Relaxed structures: amorphous Nb17Al11Te72 oxide

A learned potential made each cell by melting and quenching, and DFT then relaxed it at 0 K.

A cell of the glass, with its volume free (Al4Nb6O69Te24), relaxed in r2SCAN+rVV10:
103
Lattice="11.6458 0 0 0 11.6458 0 0 0 11.6458" pbc="T T T"
Te 0.301 3.232 0.077
O 2.506 10.086 0.081
Nb 5.832 1.048 0.199
O 7.579 4.509 0.163
Te 9.279 5.313 0.153
O 2.26 3.496 0.257
O 0.95 8.121 0.47
Te 6.449 6.197 0.597
O 10.079 11.379 0.779
Te 3.232 4.969 0.915
Te 4.547 9.013 1.002
Te 9.838 9.511 0.989
O 8.246 6.737 1.105
O 6.553 11.253 1.14
O 3.975 0.643 1.22
O 1.186 0.62 1.443
O 6.118 7.986 1.448
O 6.024 2.321 1.604
O 9.828 4.553 1.807
O 1.748 5.832 1.763
O 5.773 5.357 2.125
Te 1.299 7.693 2.216
O 3.421 8.08 2.223
O 8.44 9.586 2.207
O 10.976 7.022 2.291
Te 11.34 0.181 2.448
O 11.303 9.907 2.444
O 3.641 3.993 2.478
Al 6.935 10.416 2.67
Te 9.124 2.871 2.758
Nb 5.492 3.442 3
O 5.376 9.672 3.193
O 7.546 3.641 3.291
O 2.534 10.034 3.872
O 4.594 2.186 3.99
O 10.276 3.662 4.021
Te 10.488 6.33 3.986
O 7.309 11.412 4.027
O 0.579 0.215 4.337
O 0.569 5.693 4.42
Nb 4.107 8.881 4.409
O 9.123 1.536 4.542
O 4.839 7.062 4.597
Te 6.659 6.574 4.743
O 5.737 4.441 4.781
O 10.772 7.96 4.929
Te 2.915 2.496 5.157
O 2.293 7.783 5.224
O 7.199 8.335 5.228
Te 1.798 10.875 5.387
O 3.122 0.604 5.554
O 6.646 1.997 5.623
Nb 7.723 0.289 5.75
Te 9.845 2.697 5.937
Te 1.917 6.144 5.981
O 4.272 9.643 5.964
O 8.415 4.006 6.069
O 8.727 10.399 6.338
O 1.315 2.422 6.44
Te 6.408 3.661 6.41
O 4.025 3.127 6.51
O 6.645 6.01 6.535
Al 10.924 7.97 6.679
Al 8.003 8.854 6.676
O 6.292 11.343 6.883
O 8.893 1.379 7
O 0.264 6.498 6.984
O 9.274 7.67 7.249
O 11.552 9.415 7.411
O 2.474 6.592 7.894
O 0.622 0.316 7.994
O 6.991 8.728 8.108
Nb 0.885 2.382 8.283
O 10.728 2.746 8.332
Te 8.643 5.913 8.286
Te 5.192 11.38 8.437
O 5.564 1.639 8.494
O 1.475 4.174 8.517
Te 10.986 10.756 8.615
O 2.852 1.773 8.918
O 10.397 5.628 8.888
O 8.045 3.803 9.037
Te 4.266 2.957 9.133
Nb 0.71 5.892 9.164
Te 3.718 7.226 9.367
O 2.816 8.848 9.414
O 6.739 10.921 9.497
Te 8.843 2.263 9.712
O 0.545 7.61 9.712
O 8.064 6.849 9.817
Te 7.222 9.023 9.941
O 0.302 10.276 10.138
O 2.591 5.984 10.268
O 0.609 2.044 10.356
O 8.918 9.593 10.414
O 4.581 0.043 10.542
Al 1.435 8.988 10.597
O 7.333 1.699 10.887
O 4.699 2.723 10.932
O 0.253 4.923 10.877
O 9.784 3.171 11.13
O 4.198 7.656 11.339
Te 2.716 0.314 11.54

A cell of the glass, with its volume free (Al3Nb5O65Te24), relaxed in r2SCAN+rVV10:
97
Lattice="11.3959 0 0 0 11.3959 0 0 0 11.3959" pbc="T T T"
Te 5.286 1.314 0.025
Nb 10.304 8.259 0.132
O 9.444 4.531 0.206
O 8 9.335 0.334
Te 6.534 8.173 0.619
Te 2.447 7.571 0.841
O 5.159 9.408 0.818
O 9.909 1.743 0.85
O 7.081 1.884 0.888
O 1.993 9.42 1.123
O 10.724 9.779 1.233
O 0.306 3.53 1.498
O 3.782 5.16 1.624
O 4.492 0.839 1.683
Te 8.447 0.874 1.723
O 1.406 6.295 1.736
Te 5.637 4.76 1.797
O 10.031 7.087 1.759
Nb 2.071 4.286 1.852
Te 0.772 10.714 2.055
O 2.815 2.703 2.387
Te 9.659 5.336 2.425
O 7.842 5.529 2.547
O 3.441 7.785 2.565
O 5.48 3.287 2.866
Te 4.322 9.412 3.036
O 10.571 0.136 3.149
O 6.038 8.627 3.233
O 8.472 1.872 3.276
Nb 4.28 1.734 3.435
O 5.421 5.932 3.379
O 0.959 9.718 3.636
O 1.643 4.735 3.803
O 6.04 1.097 3.948
O 9.825 8.816 3.949
Te 11.37 7.664 3.988
O 10.108 6.137 4.227
Te 6.748 6.917 4.31
O 3.419 0.407 4.421
O 8.309 10.856 4.648
O 3.677 3.03 4.841
Te 10.201 10.605 4.763
O 3.789 9.242 4.928
Nb 7.485 1.174 5.139
O 8.142 3.023 5.347
Te 10.186 3.027 5.281
O 0.858 2.55 5.394
Te 2.17 3.906 5.412
O 7.115 5.311 5.514
O 9.883 1.193 5.588
O 5.683 7.474 5.698
O 0.117 7.933 5.858
Al 3.289 10.793 5.961
O 2.821 6.848 6.24
O 6.071 11.375 6.181
Al 4.165 8.007 6.323
O 5.859 2.615 6.357
O 1.544 10.638 6.39
Te 6.912 4.12 6.958
Te 8.916 7.384 6.983
O 3.723 0.741 7.189
O 7.918 1.257 7.194
O 10.146 3.241 7.157
Te 1.266 6.593 7.282
O 3.812 9.534 7.262
O 8.837 9.268 7.438
Te 5.529 0.925 7.688
Te 0.529 9.937 7.777
O 5.461 4.948 7.873
O 10.29 6.849 8.085
O 4.855 7.556 8.101
O 11.114 0.561 8.158
Nb 9.51 1.527 8.17
O 7.631 6.719 8.232
O 1.542 8.201 8.248
O 2.065 5.49 8.751
O 5.764 10.432 8.821
Al 5.855 6.302 9.101
Te 4.401 9.135 9.083
O 1.678 10.565 9.222
O 8.591 0.098 9.386
Te 8.268 9.682 9.357
Te 1.881 1.08 9.457
O 9.354 2.59 9.635
Te 3.35 4.409 9.72
Te 8.785 5.365 9.894
O 10.073 9.34 9.905
O 6.966 5.264 10.237
O 4.405 5.839 10.222
O 6.012 7.928 10.171
O 3.489 0.754 10.347
O 8.937 7.04 10.732
O 0.758 1.242 10.963
O 0.539 7.674 11.118
Te 10.895 3.006 11.217
O 2.141 4.235 11.167
O 4.858 3.112 11.326

A cell of the glass, with its volume free (Al4Nb6O67Te23), relaxed in r2SCAN+rVV10:
100
Lattice="11.6574 0 0 0 11.6574 0 0 0 11.6574" pbc="T T T"
O 6.673 1.667 0.17
Nb 1.421 1.98 0.212
Te 3.939 5.176 0.411
O 0.486 3.695 0.473
Te 10.372 8.181 0.502
O 0.096 6.923 0.589
O 8.234 3.81 0.734
O 6.369 5.754 0.722
O 10.097 11.137 0.873
Nb 10.2 3.238 1.165
O 2.692 1.346 1.368
O 8.774 6.461 1.52
O 4.141 6.783 1.483
O 11.496 1.702 1.648
Te 7.068 2.456 1.839
Te 5.973 7.328 1.914
O 3.668 4.073 1.955
O 8.851 1.881 2.085
O 1.067 10.95 2.102
O 6.333 0.735 2.645
O 10.258 4.347 2.587
Te 10.996 11.568 2.555
Al 2.393 0.324 2.761
O 1.702 5.493 2.859
O 4.963 8.719 3.017
O 10.76 9.516 3.049
Al 9.449 5.899 3.092
O 10.903 6.882 3.292
Te 1.085 7.229 3.323
O 6.099 6.216 3.422
O 3.873 11.361 3.445
Te 3.129 4.503 3.844
O 8.539 7.648 3.844
O 1.318 0.939 4.036
O 3.356 2.582 4.002
Te 5.346 0.625 4.27
O 8.425 5.146 4.318
O 8.793 10.41 4.513
Te 9.826 8.821 4.588
O 1.439 3.911 4.83
O 6.151 10.646 4.798
O 3.447 7.33 4.898
Te 4.661 8.846 4.862
Nb 7.161 6.24 5.144
O 0.929 7.077 5.164
O 7.41 1.131 5.298
Te 1.834 2.125 5.404
O 6.197 7.959 5.489
Nb 7.808 11.18 6.048
O 0.007 1.877 6.093
O 6.092 5.002 6.077
Te 9.765 2.255 6.267
Al 2.286 7.542 6.273
O 1.897 9.29 6.376
O 8.386 6.748 6.564
O 3.945 11.356 6.594
O 9.377 0.496 6.857
O 3.869 3.722 6.897
O 8.662 9.383 6.898
O 7.876 3.2 7.222
Te 2.016 10.884 7.306
O 1.581 6.387 7.494
O 6.502 11.055 7.506
Nb 5.733 3.816 7.57
O 3.668 7.607 7.607
O 5.697 1.901 7.672
O 10.78 7.422 7.699
Te 11.367 5.639 7.834
O 10.245 2.865 8.009
Te 8.767 7.878 8.044
Nb 4.904 0.28 8.145
O 3.222 1.426 8.478
Te 2.831 3.251 8.613
O 6.714 7.501 8.55
O 9.421 5.358 8.654
O 0.633 10.354 8.737
O 3.17 10.483 8.797
Te 8.588 3.674 8.936
O 6.785 4.612 8.937
Te 2.902 6.676 9.06
O 4.48 3.933 9.244
Te 5.496 8.745 9.179
O 0.416 5.444 9.572
O 1.678 8 9.678
O 5.388 0.084 10.053
O 4.398 7.54 10.183
Te 1.5 9.801 10.31
O 8.184 11.401 10.545
O 2.481 2.809 10.591
Te 10.186 0.203 10.704
O 9.339 7.427 10.809
O 6.425 9.295 10.756
O 0.655 0.524 10.938
O 11.354 9.338 10.905
O 9.952 1.996 11.062
Al 0.365 5.359 11.367
O 10.193 4.826 11.518
Te 8.274 5.618 11.537
Te 6.55 11.272 11.468
O 2.212 5.665 11.559

A cell of the glass, with its volume free (Al4Nb6O69Te24), relaxed in r2SCAN+rVV10:
103
Lattice="11.613 0 0 0 11.613 0 0 0 11.613" pbc="T T T"
O 0.791 0.861 0.003
O 5.341 5.657 0.292
Te 3.592 11.228 0.515
O 5.481 11.531 0.49
O 9.923 5.338 0.61
O 0.837 7.05 0.575
O 7.881 7.102 0.688
O 6.663 3.177 0.766
Te 7.059 5.121 0.758
O 9.919 2.523 0.856
O 0.166 9.484 0.932
Te 9.732 7.241 0.965
O 0.698 4.323 1.248
Te 10.567 10.958 1.218
O 3.693 9.677 1.543
Nb 7.858 1.91 1.71
Nb 10.528 3.907 1.904
O 3.413 0.715 2.073
Te 3.36 7.314 2.186
O 8.899 0.363 2.339
O 6.981 9.714 2.538
O 9.804 9.679 2.472
O 0.045 0.035 2.626
Te 1.166 1.64 2.73
O 8.555 3.446 2.697
O 6.562 1.383 2.915
O 3.506 5.637 2.967
Te 4.66 2.298 3.267
O 4.73 8.08 3.324
O 11.392 2.812 3.351
O 10.081 5.255 3.371
O 1.949 7.628 3.437
Te 4.959 10.013 3.458
Te 8.364 10.335 3.598
O 2.899 3.137 3.798
Te 8.387 5.046 4.175
Al 2.776 4.809 4.335
O 8.585 8.412 4.28
Te 0.968 9.027 4.335
O 1.459 0.96 4.441
O 3.177 10.172 4.359
O 5.687 3.527 4.512
O 11.177 7.725 4.457
O 4.386 1.05 4.666
Al 2.893 0.159 5.049
O 1.179 5.044 5.072
O 5.815 9.684 5.194
O 8.705 3.689 5.385
O 10.486 10.219 5.498
O 8.996 6.204 5.646
O 3.778 5.216 5.723
Te 9.69 8.007 5.753
O 9.361 1.175 6.04
Te 0.162 3.846 6.041
O 1.535 8.696 6.082
Te 5.325 4.313 6.218
Te 10.738 0.06 6.638
O 2.202 11.522 6.641
O 6.706 0.307 6.702
Al 8.507 2.568 6.694
O 8.101 9.201 6.733
Nb 6.484 9.986 6.946
O 4.402 2.882 7.005
O 1.479 2.978 7.006
O 6.883 2.741 7.31
O 11.408 5.106 7.552
O 4.631 11.128 7.562
Nb 5.506 1.374 7.737
Te 1.599 7.56 7.804
O 5.603 8.479 7.817
O 9.532 3.138 8.051
O 3.158 8.563 8.211
O 9.724 11.212 8.186
Te 2.819 11.174 8.35
O 9.016 6.006 8.524
O 0.407 8.824 8.541
O 3.391 1.393 8.669
Al 1.879 2.518 8.686
O 0.99 0.788 8.833
Te 7.067 5.839 8.929
O 7.339 10.494 8.876
Te 10.235 4.587 9.004
O 4.951 5.265 9.241
Te 9.21 9.613 9.342
O 6.027 1.113 9.492
O 2.666 3.886 9.513
Te 4.791 8.211 9.506
O 0.284 2.943 9.659
O 1.441 6.989 9.797
O 6.815 7.461 9.808
Te 11.28 1.176 10.198
O 5.102 9.911 10.217
O 10.895 10.228 10.22
O 7.58 4.806 10.469
Te 4.172 4.248 10.629
Nb 0.61 8.72 10.723
Nb 6.794 11.307 10.663
O 10.193 7.725 10.817
O 2.19 9.508 10.759
O 8.363 10.089 11.016
Te 1.05 5.441 11.219
O 7.818 0.95 11.523
O 2.939 5.41 11.589

A cell of the glass, with its volume free (Al3Nb5O65Te24), relaxed in r2SCAN+rVV10:
97
Lattice="11.4315 0 0 0 11.4315 0 0 0 11.4315" pbc="T T T"
O 8.1 6.04 0.135
O 5.817 7.477 0.059
O 5.988 2.734 0.219
O 1.236 7.959 0.526
O 6.394 9.866 0.562
O 10.535 10.088 0.676
Te 6.257 5.763 0.822
O 8.974 3.638 0.937
Nb 3.147 7.651 1.09
Te 4.685 10.488 1.086
Te 1.488 3.858 1.334
Te 9.697 5.415 1.279
O 7.823 1.183 1.509
Te 9.551 1.826 1.483
O 4.292 6.205 1.851
Te 6.245 2.616 2.115
O 4.273 8.797 2.125
O 1.545 2.182 2.206
O 11.308 4.348 2.187
O 4.603 3.603 2.256
Te 11.307 9.559 2.253
O 1.136 10.945 2.4
O 5.25 1.102 2.453
O 6.98 6.094 2.528
O 2.158 7.446 2.826
Al 4.114 4.998 3.115
O 9.883 10.428 3.32
O 5.976 10.475 3.459
O 9.192 2.252 3.552
Te 7.164 9.058 3.564
Nb 1.58 1.015 3.708
O 2.483 4.698 3.684
O 3.231 0.3 4.054
Al 5.05 0.436 4.161
Al 6.706 6.104 4.333
O 5.108 5.3 4.502
O 6.083 7.843 4.492
Te 2.765 8.093 4.533
O 0.108 0.473 4.763
O 7.252 4.238 4.767
O 1.155 9.016 4.827
O 5.407 2.094 4.899
O 1.766 2.511 4.932
Te 9.174 3.673 4.861
O 8.34 6.585 4.905
O 8.072 9.728 5.09
Te 9.728 11.219 5.076
Te 2.007 4.366 5.48
O 2.312 6.641 5.63
Nb 5.598 3.699 5.843
O 10.592 7.386 5.752
O 4.912 10.995 5.784
O 8.746 2.384 6.115
O 3.683 3.905 6.266
O 10.672 4.307 6.394
O 10.495 10.045 6.382
Te 8.796 7.446 6.54
Te 0.247 8.573 6.82
Te 3.434 0.638 6.881
O 6.023 5.595 6.913
O 7.358 0.159 7.07
O 6.404 2.982 7.348
Te 6.092 10.248 7.3
O 2.353 10.601 7.311
O 8.726 5.83 7.527
Nb 8.039 1.832 8.041
O 4.805 0.009 8.162
Te 10.462 4.526 8.237
O 10.347 8.11 8.161
O 9.715 0.817 8.329
O 2.883 1.647 8.498
O 0.236 3.029 8.507
Te 6.735 5.456 8.636
O 8.955 3.466 8.665
O 3.664 8.555 8.694
O 6.825 7.38 8.941
Te 3.171 6.062 9.11
O 2.422 4.337 9.322
O 1.108 6.648 9.297
O 6.59 9.959 9.32
Te 2.836 10.026 9.396
O 7.07 1.523 9.488
O 4.996 5.253 9.497
O 1.019 9.36 9.56
Nb 1.659 2.547 9.67
Te 10.42 0.048 9.918
O 0.733 0.756 9.912
Te 4.905 2.007 10.252
Te 0.091 7.776 10.375
Te 7.138 8.628 10.52
O 4.754 0.245 10.834
O 9.62 1.398 10.935
O 3.215 6.489 10.949
O 3.151 2.415 11.049
O 0.608 3.135 11.286
O 10.813 5.775 11.276
O 3.515 9.322 11.334

A cell of the glass, with its volume free (Al4Nb6O69Te24), relaxed in r2SCAN+rVV10:
103
Lattice="11.7682 0 0 0 11.7682 0 0 0 11.7682" pbc="T T T"
O 11.24 8.898 0.155
Te 2.48 2.101 0.348
O 2.791 5.717 0.276
O 0.641 11.285 0.511
O 7.947 11.563 0.534
O 9.499 4.215 0.716
Te 10.524 7.256 0.728
O 4.262 2.538 0.773
O 11.163 1.991 0.86
Te 7.792 5.415 0.855
Te 9.269 2.329 1.042
O 5.684 9.517 0.991
O 6.421 7.005 1.113
O 6.978 3.208 1.222
Nb 4.474 10.96 1.243
O 2.843 8.126 1.495
O 8.403 8.953 1.578
Te 1.568 5.258 1.793
Al 8.732 10.675 1.82
O 2.058 3.461 1.886
Te 0.151 0.482 2.096
O 10.252 11.45 2.104
O 2.986 0.315 2.209
Nb 5.478 2.866 2.267
Te 6.714 8.402 2.352
O 5.417 0.484 2.558
O 4.996 4.568 2.621
O 9.393 2.456 2.919
O 0.132 7.538 2.995
O 4.171 9.891 3.139
O 2.634 5.853 3.16
O 7.86 10.927 3.343
Te 3.099 8.318 3.403
O 4.634 7.249 3.607
O 0.676 10.849 3.567
O 7.859 7.156 3.662
O 4.26 2.341 3.87
O 6.847 2.806 3.865
Te 4.036 0.447 3.955
Al 4.312 5.481 4.004
Al 8.785 3.012 4.47
Te 10.932 7.321 4.533
O 10.111 9.813 4.524
O 8.609 4.768 4.79
O 11.713 5.588 4.908
O 5.925 5.399 5.012
Te 8.686 10.943 5.011
O 10.452 2.94 5.218
Nb 7.529 6.207 5.203
O 5.821 0.547 5.304
Nb 0.258 10.344 5.309
O 3.489 4.845 5.392
Te 6.168 2.369 5.625
O 0.27 8.41 5.664
O 7.71 9.492 5.733
O 8.021 2.159 5.913
O 3.183 7.99 5.917
O 2.912 1.881 6.078
O 1.982 11.007 6.103
Al 2.688 3.663 6.288
Te 11.062 4.308 6.294
O 6.003 7.695 6.288
O 11.097 11.461 6.341
O 0.957 3.554 6.369
O 8.522 6.595 6.892
Te 4.216 7.08 7.093
Te 6.188 9.476 7.124
Te 2.039 0.717 7.275
O 3.745 0.243 7.951
O 3.125 3.965 7.982
O 4.659 8.587 8.215
O 7.4 9.007 8.433
O 6.659 3.692 8.464
O 10.766 2.959 8.582
Te 9.169 1.771 8.773
Te 8.552 6.886 8.778
O 9.971 8.089 8.753
Te 9.829 10.18 8.868
O 9.835 5.423 8.967
O 0.836 4.973 9.114
O 7.407 0.291 9.457
O 10.244 0.381 9.486
O 11.568 9.913 9.515
O 1.971 10.825 9.498
Nb 2.835 4.631 9.641
O 3.253 6.484 9.64
Te 3.77 11.348 9.844
Te 11.071 4.403 10.016
Te 6.308 3.293 10.198
O 3.231 1.318 10.341
O 8.703 2.718 10.314
O 4.545 4.144 10.284
O 8.972 9.926 10.518
Te 7.156 10.771 10.794
O 1.891 3.46 10.937
O 6.994 5.025 10.945
O 1.88 8.252 10.861
Nb 0.969 9.91 11.006
O 11.586 6.186 11.406
O 8.878 6.71 11.518
Te 3.472 7.435 11.462
O 5.36 0.093 11.642
O 3.094 10.489 11.7
